Relaxed surfaces of TlVO3 (Pbcm)

Miller indices refer to the conventional cell with roughly a = 5.2 Å, b = 11.2 Å, c = 5.7 Å. A slab's termination, or an adsorbate's site, needn't be the most stable one. Unless it was free, the lattice is the bulk crystal's, which may come from another functional.

A (010) slab (12 O, 4 Tl and 4 V atoms), relaxed in r2SCAN with the first 8 atoms held:
20
Lattice="5.2259 0 0 0 5.7493 0 0 0 24.9795" pbc="T T F"
V 2.434 4.312 10.651
O 0.787 4.312 10.764
Tl 4.88 1.437 11.416
O 3.074 4.312 12.154
O 2.151 1.437 12.826
Tl 0.346 4.312 13.563
O 4.439 1.437 14.215
V 2.792 1.437 14.328
O 3.015 1.248 7.329
Tl 4.803 5.026 7.812
O 0.736 1.313 8.779
V 2.388 1.425 8.82
O 2.97 2.909 9.656
O 3.033 0.022 9.752
O 2.193 5.727 15.228
O 2.256 2.84 15.323
V 2.838 4.324 16.16
O 4.49 4.437 16.201
Tl 0.423 0.723 17.167
O 2.211 4.502 17.651

A (010) slab (12 O, 4 Tl and 4 V atoms), relaxed in r2SCAN:
20
Lattice="5.2259 0 0 0 5.7493 0 0 0 27.7985" pbc="T T F"
Tl 5.208 1.437 7.786
O 2.913 1.437 8.617
O 0.677 1.437 10.077
V 2.338 1.437 10.18
O 2.912 0.029 11.072
O 2.912 2.846 11.072
V 2.432 4.312 12.026
O 0.814 4.312 12.26
Tl 4.811 1.437 12.827
O 3.16 4.312 13.489
O 2.066 1.437 14.309
Tl 0.415 4.312 14.972
O 4.412 1.437 15.538
V 2.794 1.437 15.773
O 2.314 2.904 16.726
O 2.314 5.72 16.726
V 2.888 4.312 17.619
O 4.549 4.312 17.722
O 2.313 4.312 19.182
Tl 0.018 4.312 20.012

A (120) slab (36 O, 12 Tl and 12 V atoms), relaxed in r2SCAN with the first 24 atoms held:
60
Lattice="5.7493 0 0 0 15.2398 0 0 0 26.2601" pbc="T T F"
O 1.437 4.3 11.083
O 1.437 9.973 11.123
O 4.312 8.851 11.334
O 4.312 14.524 11.374
O 1.437 1.72 11.795
Tl 1.437 7.076 12.142
V 1.437 3.253 12.359
O 4.312 5.824 12.52
V 1.437 10.627 12.62
Tl 1.437 14.221 12.646
O 0 11.697 12.847
O 2.875 11.697 12.847
O 0 3.543 13.413
O 2.875 3.543 13.413
Tl 4.312 1.019 13.614
V 4.312 4.613 13.64
O 1.437 9.416 13.74
V 4.312 11.987 13.901
Tl 4.312 8.164 14.118
O 4.312 13.52 14.466
O 1.437 0.716 14.887
O 1.437 6.389 14.926
O 4.312 5.267 15.137
O 4.312 10.94 15.177
O 1.437 7.714 7.312
O 1.437 13.003 7.561
Tl 1.437 10.299 8.127
O 1.437 5.151 8.163
V 1.437 6.727 8.597
O 4.312 9.418 8.737
V 1.437 13.9 8.911
O 0.009 15.002 9.005
O 2.866 15.002 9.005
Tl 1.437 2.365 9.067
O 2.89 7.092 9.653
O 5.734 7.092 9.653
V 4.312 8.188 9.832
Tl 4.312 4.697 9.923
V 4.312 0.164 9.967
O 1.437 12.863 10.201
O 4.312 1.788 10.277
Tl 4.312 11.63 10.37
Tl 1.437 3.61 15.89
O 1.437 13.451 15.983
O 4.312 2.377 16.06
Tl 1.437 10.543 16.337
V 1.437 15.076 16.293
V 1.437 7.052 16.428
O 0.015 8.148 16.608
O 2.86 8.148 16.608
Tl 4.312 12.875 17.193
O 2.883 0.238 17.256
O 5.741 0.238 17.256
V 4.312 1.34 17.349
O 1.437 5.822 17.523
V 4.312 8.512 17.663
Tl 4.312 4.941 18.133
O 4.312 10.088 18.098
O 4.312 2.237 18.699
O 4.312 7.526 18.948

A (110) slab (36 O, 12 Tl and 12 V atoms), relaxed in r2SCAN with the first 30 atoms held:
60
Lattice="5.7493 0 0 0 12.2606 0 0 0 30.5742" pbc="T T F"
O 1.437 3.453 12.007
Tl 1.437 6.42 12.152
V 4.312 11.635 12.302
O 4.312 1.007 12.363
O 4.312 5.347 12.9
O 1.437 9.141 12.947
O 1.437 1.221 13.484
V 1.437 2.853 13.545
Tl 4.312 8.068 13.694
O 4.312 11.035 13.839
V 4.312 4.543 14.341
O 0 3.456 14.457
O 2.875 3.456 14.457
O 1.437 6.631 15.013
Tl 1.437 11.142 15.143
Tl 4.312 1.119 15.431
O 4.312 5.63 15.561
O 0 8.805 16.117
O 2.875 8.805 16.117
V 1.437 7.717 16.233
O 1.437 1.225 16.735
Tl 1.437 4.193 16.88
V 4.312 9.407 17.029
O 4.312 11.04 17.09
O 4.312 3.12 17.628
O 1.437 6.913 17.674
O 1.437 11.254 18.211
V 1.437 0.626 18.272
Tl 4.312 5.84 18.422
O 4.312 8.808 18.567
O 1.437 5.923 7.439
Tl 1.437 8.472 7.676
O 4.312 7.851 8.406
O 1.437 3.582 8.837
V 1.437 5.213 8.909
O 2.892 5.795 9.84
O 5.732 5.795 9.84
V 4.312 6.942 9.758
O 1.437 8.867 10.275
Tl 1.437 1.192 10.617
Tl 4.312 3.641 10.771
O 4.312 7.89 11.091
O 0.028 11.073 11.42
O 2.847 11.073 11.42
V 1.437 9.953 11.507
V 4.312 2.307 19.067
O 2.902 1.187 19.154
O 5.722 1.187 19.154
O 1.437 4.371 19.483
Tl 1.437 8.619 19.803
Tl 4.312 11.069 19.958
O 4.312 3.393 20.299
O 0.018 6.466 20.734
O 2.857 6.466 20.734
V 1.437 5.319 20.816
V 4.312 7.047 21.665
O 4.312 8.678 21.738
O 1.437 4.41 22.169
Tl 4.312 3.789 22.898
O 4.312 6.338 23.135
